Relaxed structures from a DFT study of the aqueous equilibrium [Si(H3SiO4)(OH)3] ⇌ [Si(H2SiO4)(OH)3]⁻ + H⁺; ligand, in any protonation state: silicate

They can include metastable forms and fragments. Learned potentials proposed many of the starting structures.

A dissolved species (6 H, 7 O and 2 Si atoms, singlet), relaxed in B3LYP-D4 in a continuum of water:
15
pbc="F F F"
Si 0.632 -1.347 -0.248
O 0.507 0.136 0.393
Si -0.298 1.545 0.452
O -0.016 2.477 -0.858
O -1.869 1.117 0.612
O 0.25 2.481 1.668
O 2.19 -1.782 -0.038
O 0.182 -1.179 -1.813
O -0.28 -2.461 0.526
H 0.168 2.165 2.58
H -0.248 2.137 -1.735
H -2.543 1.812 0.659
H -1.242 -2.445 0.41
H 0.107 -1.964 -2.376
H 2.459 -2.692 -0.232

A dissolved species (6 H, 7 O and 2 Si atoms, singlet), relaxed in B3LYP-D4 in a continuum of water:
15
pbc="F F F"
Si -0.967 -0.194 1.231
O 0.024 0.611 0.237
Si 1.006 0.607 -1.051
O 1.454 -0.954 -1.253
O 0.297 1.213 -2.393
O 2.232 1.614 -0.672
O -0.179 -1.192 2.26
O -1.685 0.953 2.141
O -1.99 -1.023 0.26
H 2.863 1.874 -1.359
H -0.384 0.691 -2.845
H 0.188 -2.023 1.924
H 1.986 -1.204 -2.024
H -2.237 0.684 2.891
H -2.61 -1.656 0.653

A dissolved species (6 H, 7 O and 2 Si atoms, singlet), relaxed in B3LYP-D4 in a continuum of water:
15
pbc="F F F"
Si 1.452 0.557 0.281
O 0.324 -0.541 -0.098
Si -1.24 -0.916 -0.287
O -1.541 -1.611 -1.735
O -2.049 0.495 -0.104
O -1.581 -2.035 0.849
O 1.321 1.936 -0.588
O 2.873 -0.133 -0.123
O 1.276 0.839 1.884
H -3.008 0.52 -0.239
H -2.432 -2.497 0.822
H -1.502 -1.068 -2.538
H 0.599 2.551 -0.387
H 3.692 0.378 -0.042
H 1.816 1.524 2.306

A dissolved species (6 H, 7 O and 2 Si atoms, singlet), relaxed in B3LYP-D4 in a continuum of water:
15
pbc="F F F"
Si 1.185 1.013 -0.194
O 0.378 -0.395 -0.271
Si -0.982 -1.226 0.04
O -1.09 -1.686 1.602
O -2.19 -0.221 -0.419
O -0.984 -2.656 -0.741
O 1.109 1.443 1.383
O 2.704 0.84 -0.756
O 0.568 2.145 -1.195
H -1.125 -1.006 2.291
H -3.109 -0.509 -0.309
H -0.933 -2.667 -1.708
H 1.518 2.277 1.662
H 3.294 0.2 -0.331
H -0.343 2.447 -1.056

A dissolved species with 12 outer waters (30 H, 19 O and 2 Si atoms, singlet), relaxed in B3LYP-D4 in a continuum of water:
51
pbc="F F F"
Si 0.52 0.606 1.264
O -0.746 -0.387 1.012
Si -2.077 -0.724 0.15
O -1.857 -0.559 -1.463
O -3.222 0.355 0.595
O -2.461 -2.267 0.534
O 0.26 2.064 0.555
O 1.822 -0.07 0.557
O 0.657 0.726 2.88
H -4.104 0.347 0.125
H -3.106 -2.748 -0.059
H -1.17 -1.14 -1.912
H -0.622 2.491 0.74
H 2.634 0.475 0.339
H 1.388 1.299 3.246
O 2.33 3.646 -0.323
H 2.487 4.351 0.324
H 1.536 3.164 0.009
O 3.916 1.452 0.023
H 3.462 2.313 -0.162
H 4.42 1.208 -0.79
O -4.21 -3.436 -1.122
H -4.303 -2.747 -1.821
H -3.834 -4.207 -1.574
O 4.869 1.359 2.566
H 5.652 1.922 2.662
H 4.623 1.413 1.608
O 1.557 -2.624 -0.502
H 1.704 -1.733 -0.112
H 0.949 -3.078 0.128
O -4.257 -1.179 -2.723
H -3.349 -0.889 -2.475
H -4.323 -1.089 -3.686
O -0.016 -2.057 -2.612
H 0.589 -2.316 -1.861
H -0.38 -2.891 -2.946
O -5.535 0.243 -0.74
H -5.837 1.118 -1.027
H -5.225 -0.207 -1.561
O -0.265 -3.823 1.213
H -0.445 -4.748 0.985
H -1.093 -3.338 0.989
O 2.636 2.241 3.842
H 2.512 3.172 3.604
H 3.478 1.968 3.393
O 5.344 0.669 -2.193
H 5.618 1.408 -2.761
H 4.81 0.103 -2.773
O -2.241 2.916 1.011
H -2.7 2.049 0.911
H -2.397 3.181 1.931

A dissolved species (5 H, 7 O and 2 Si atoms, charge -1, singlet), relaxed in B3LYP-D4 in a continuum of water:
14
pbc="F F F"
Si -0.535 1.355 -0.145
O 1.767 -0.795 0.686
Si 0.456 -1.459 0.105
O -0.652 -0.266 -0.284
O -0.424 -2.435 1.114
O 0.683 -2.397 -1.248
O 0.891 1.68 0.585
O -0.661 1.961 -1.663
O -1.781 2.019 0.692
H 0.018 -3.23 1.446
H 1.356 -2.084 -1.871
H 1.407 0.811 0.702
H -0.742 2.919 -1.776
H -1.783 1.921 1.656

A dissolved species (7 H, 8 O and 2 Si atoms, charge -1, singlet), relaxed in B3LYP-D4 in a continuum of water:
17
pbc="F F F"
Si 0.115 -1.066 -0.543
O -0.723 2.419 -0.32
Si 0.187 1.663 0.829
O 0.892 0.368 0.184
O -0.724 1.185 2.123
O 1.218 2.832 1.345
O -0.675 -1.339 0.941
O 1.642 -1.689 -0.917
O -0.664 -0.03 -1.655
O -0.652 -2.509 -1.197
H -0.934 0.231 2.024
H 1.682 2.689 2.183
H -1.256 -2.112 0.918
H -0.229 -2.84 -2
H -1.297 -0.502 -2.214
H 2.347 -1.072 -0.673
H -0.931 1.771 -1.028

A dissolved species (5 H, 7 O and 2 Si atoms, charge -1, singlet), relaxed in B3LYP-D4 in a continuum of water:
14
pbc="F F F"
Si 0.506 1.21 0.656
O -1.27 -0.363 -1.583
Si -0.608 -1.314 -0.51
O 0.304 -0.407 0.56
O 0.378 -2.5 -1.13
O -1.619 -2.142 0.511
O -0.09 1.668 2.113
O 2.085 1.658 0.675
O -0.272 1.871 -0.621
H 0.902 -2.256 -1.906
H -2.23 -2.772 0.101
H 0.098 2.563 2.431
H 2.57 1.649 -0.164
H -0.754 1.136 -1.132

A dissolved species (5 H, 7 O and 2 Si atoms, charge -1, singlet), relaxed in B3LYP-D4 in a continuum of water:
14
pbc="F F F"
Si 0.581 1.195 0.531
O -1.289 -0.303 -1.67
Si -0.579 -1.291 -0.661
O 0.332 -0.415 0.434
O 0.543 -2.349 -1.272
O -1.612 -2.268 0.2
O 0.063 1.636 2.026
O 2.157 1.616 0.347
O -0.236 1.9 -0.692
H 0.22 -3.02 -1.89
H -2.467 -1.876 0.432
H 0.259 2.533 2.337
H 2.766 1.459 1.084
H -0.739 1.182 -1.207

A dissolved species with 12 outer waters (29 H, 19 O and 2 Si atoms, charge -1, singlet), relaxed in B3LYP-D4 in a continuum of water:
50
pbc="F F F"
Si 1.023 0.666 1.396
O -1.488 -1.433 -0.467
Si -0.101 -1.981 0.102
O 0.682 -0.872 1.035
O 0.929 -2.444 -1.114
O -0.238 -3.287 1.092
O 0.439 0.947 2.894
O 2.631 0.958 1.404
O 0.362 1.677 0.275
H 1.006 -1.825 -1.891
H -0.747 -4.048 0.717
H 0.648 1.836 3.31
H 3.145 0.803 0.561
H -0.609 1.551 0.092
O -1.764 -1.068 -3.085
H -2.295 -0.265 -3.19
H -1.684 -1.203 -2.095
O -2.209 1.007 -0.04
H -1.991 0.03 -0.222
H -2.745 1.319 -0.782
O -1.696 -5.222 -0.219
H -1.112 -5.191 -1.012
H -2.426 -4.59 -0.421
O -2.348 1.663 2.648
H -2.458 1.432 1.697
H -1.469 1.292 2.868
O 3.25 3.54 2.298
H 3.199 4.127 1.529
H 3.112 2.635 1.934
O 0.968 -0.794 -3.246
H 1.193 0.106 -2.92
H -0.016 -0.799 -3.325
O 3.871 0.577 -0.929
H 4.671 1.116 -1.021
H 3.191 1.019 -1.494
O -3.507 -3.152 -0.597
H -2.769 -2.473 -0.553
H -3.864 -3.077 -1.494
O 1.661 1.655 -2.14
H 1.144 1.772 -1.306
H 1.636 2.506 -2.601
O 0.938 3.374 3.844
H 0.173 3.818 3.408
H 1.733 3.599 3.306
O -1.415 4.265 2.671
H -1.293 4.536 1.749
H -1.817 3.361 2.619
O 0.177 -4.849 -2.261
H 0.489 -3.983 -1.902
H -0.212 -4.635 -3.122

A dissolved species with 12 outer waters (31 H, 20 O and 2 Si atoms, charge -1, singlet), relaxed in B3LYP-D4 in a continuum of water:
53
pbc="F F F"
Si -0.041 -2.222 -0.985
O -0.419 1.253 -1.694
Si 0.296 0.868 -0.259
O 0.429 -0.727 -0.15
O -0.599 1.425 1.016
O 1.746 1.611 -0.223
O -0.924 -2.628 0.402
O 1.588 -2.617 -1.177
O -0.858 -1.318 -2.159
O -0.486 -3.769 -1.776
H -1.288 0.761 1.31
H 2.078 2.069 0.61
H -1.396 -3.48 0.363
H 0.272 -4.314 -2.05
H -1.293 -1.826 -2.869
H 2.225 -1.911 -0.925
H -0.743 0.421 -2.127
O 3.514 -0.615 -0.633
H 3.936 -0.803 0.219
H 2.987 0.197 -0.473
O 1.631 -1.358 2.274
H 1.199 -1.189 1.402
H 1.127 -2.091 2.658
O 2.597 2.81 1.961
H 2.115 2.252 2.615
H 2.107 3.669 1.945
O 0.958 1.099 3.419
H 1.253 0.201 3.139
H 0.294 1.323 2.737
O -2.238 -0.593 1.653
H -1.763 -1.364 1.242
H -2.242 -0.774 2.605
O -3.469 5.122 1.938
H -2.648 4.761 1.526
H -3.154 5.679 2.665
O -2.234 -5.169 -0.299
H -1.581 -4.804 -0.951
H -1.79 -5.932 0.101
O -1.992 -3.298 -3.948
H -2.925 -3.451 -3.735
H -1.489 -3.652 -3.168
O -1.322 3.839 -1.992
H -0.65 4.331 -2.489
H -1.01 2.903 -1.999
O 2.185 -4.957 -2.341
H 2.152 -4.057 -1.929
H 2.428 -4.801 -3.265
O -1.19 4.111 0.76
H -1.245 4.139 -0.226
H -1.06 3.154 0.955
O 1.127 5.141 1.797
H 1.518 5.756 1.158
H 0.289 4.826 1.372
